Relaxed structures: Pm-3m Ti3AlC(100) on Fm-3m Co2MnGe(100)

1 cell of Ti3AlC(100) on 1 of Co2MnGe(100), with [001] along [011]; the film is strained by −3.7% and −3.7% in the plane and +2.6% along its normal. The learned potential PET-MAD placed the film on the substrate, for up to three pairs of terminations. DFT then relaxed up to 6 Å on each side of the interface, with the rest of the substrate held and the rest of the film rigid, and the same atoms of each slab alone.

The interface (3 Al, 3 C, 10 Co, 5 Ge, 5 Mn and 9 Ti atoms), relaxed in r2SCAN+rVV10:
35
Lattice="4.0087 0 0 0 4.0087 0 0 0 38.4" pbc="T T F"
Co 2.004 0 6.628
Co 0 2.004 6.628
Mn 0 0 8.045
Ge 2.004 2.004 8.045
Co 2.004 0 9.463
Co 0 2.004 9.463
Ge 0 0 10.88
Mn 2.004 2.004 10.88
Co 2.004 0 12.297
Co 0 2.004 12.297
Mn 0 0 13.714
Ge 2.004 2.004 13.714
Co 2.004 0 15.134
Co 0 2.004 15.134
Ge 0 0 16.541
Mn 2.005 2.004 16.543
Co 2.004 0 17.992
Co 0 2.005 17.992
Mn 0 0 19.386
Ge 2.005 2.004 19.354
Ti 2.005 0 21.278
Ti 0.001 2.005 21.278
C 0.001 0 21.432
Ti 0.001 0 23.502
Al 2.005 2.004 23.514
C 0.001 0 25.628
Ti 2.005 0 25.629
Ti 0.001 2.004 25.629
Al 2.005 2.006 27.739
Ti 0.002 4.008 27.759
Ti 0.004 2.002 29.875
Ti 2.002 4.006 29.876
C 4.007 4.007 29.87
Ti 0 0.001 31.94
Al 2.007 2.006 31.904

The strained slab of Pm-3m Ti3AlC(100) alone (3 Al, 3 C and 9 Ti atoms), relaxed in r2SCAN+rVV10:
15
Lattice="4.0087 0 0 0 4.0087 0 0 0 24" pbc="T T F"
C 0.003 0.002 6.62
Ti 2.007 0.002 6.955
Ti 0.003 2.006 6.955
Ti 0.003 0.002 8.948
Al 2.007 2.006 8.94
C 0.002 0.002 11.079
Ti 2.007 0.002 11.073
Ti 0.003 2.006 11.073
Ti 0.004 0.001 13.208
Al 2.006 2.007 13.188
C 0 0 15.319
Ti 0.006 2.004 15.324
Ti 2.004 4.008 15.325
Ti 0.002 0.003 17.389
Al 2.009 2.008 17.352

The interface (3 Al, 3 C, 10 Co, 5 Ge, 5 Mn and 9 Ti atoms), relaxed in r2SCAN+rVV10:
35
Lattice="4.0087 0 0 0 4.0087 0 0 0 38.4" pbc="T T F"
Ge 0 0 6.678
Mn 2.004 2.004 6.678
Co 2.004 0 8.095
Co 0 2.004 8.095
Mn 0 0 9.512
Ge 2.004 2.004 9.512
Co 2.004 0 10.93
Co 0 2.004 10.93
Ge 0 0 12.347
Mn 2.004 2.004 12.347
Co 2.004 0 13.764
Co 0 2.004 13.764
Mn 4.008 0 15.184
Ge 2.004 2.005 15.195
Co 2.003 0 16.611
Co 4.007 2.005 16.611
Ge 4.007 0.001 17.997
Mn 2.002 2.005 18.045
Co 2.002 0.001 19.485
Co 4.006 2.006 19.485
Ti 4.006 0.001 20.88
Al 2.002 2.005 20.925
Ti 2.001 0.001 22.994
C 4.005 0.001 22.983
Ti 4.005 2.006 22.994
Ti 4.005 0.001 25.115
Al 2.001 2.006 25.124
Ti 1.998 0.001 27.245
C 4.003 0.002 27.241
Ti 4.007 2.006 27.245
Ti 4.005 0.004 29.354
Al 2.001 2.009 29.386
Ti 4.005 2.007 31.349
Ti 2.001 0.005 31.352
C 4.006 0.003 31.727

The strained slab of Pm-3m Ti3AlC(100) alone (3 Al, 3 C and 9 Ti atoms), relaxed in r2SCAN+rVV10:
15
Lattice="4.0087 0 0 0 4.0087 0 0 0 24" pbc="T T F"
Ti 4.002 0 6.579
Al 1.998 2.004 6.652
Ti 1.997 0 8.654
Ti 4.003 2.004 8.654
C 4.001 4.008 8.67
Al 1.998 2.003 10.79
Ti 4.003 4.008 10.779
Ti 4.004 2.004 12.91
Ti 1.995 4.007 12.91
C 3.999 4.008 12.906
Ti 4.002 0.002 15.019
Al 1.998 2.007 15.051
Ti 1.998 0.003 17.017
Ti 4.002 2.005 17.014
C 4.003 0.001 17.392

The interface (3 Al, 3 C, 10 Co, 5 Ge, 5 Mn and 9 Ti atoms), relaxed in r2SCAN+rVV10:
35
Lattice="4.0087 0 0 0 4.0087 0 0 0 38.4" pbc="T T F"
Ge 0 0 6.64
Mn 2.004 2.004 6.64
Co 2.004 0 8.057
Co 0 2.004 8.057
Mn 0 0 9.475
Ge 2.004 2.004 9.475
Co 2.004 0 10.892
Co 0 2.004 10.892
Ge 0 0 12.309
Mn 2.004 2.004 12.309
Co 2.004 0 13.726
Co 0 2.004 13.726
Mn 0 0 15.152
Ge 2.005 2.004 15.155
Co 2.004 0 16.579
Co 0.001 2.005 16.573
Ge 0 0 17.986
Mn 2.006 2.004 17.99
Co 2.004 4.008 19.388
Co 0.002 2.005 19.464
Ti 0.001 0 21.05
Ti 2.005 2.004 21.052
C 2.006 0 21.327
Ti 2.006 0 23.34
Al 0.001 2.004 23.337
C 2.006 4.008 25.444
Ti 0.001 0 25.472
Ti 2.006 2.004 25.472
Al 0.001 2.005 27.56
Ti 2.007 4.008 27.581
Ti 2.009 2.002 29.697
C 2.003 4.006 29.691
Ti 4.007 4.006 29.697
Al 0.003 2.005 31.725
Ti 2.005 0 31.762
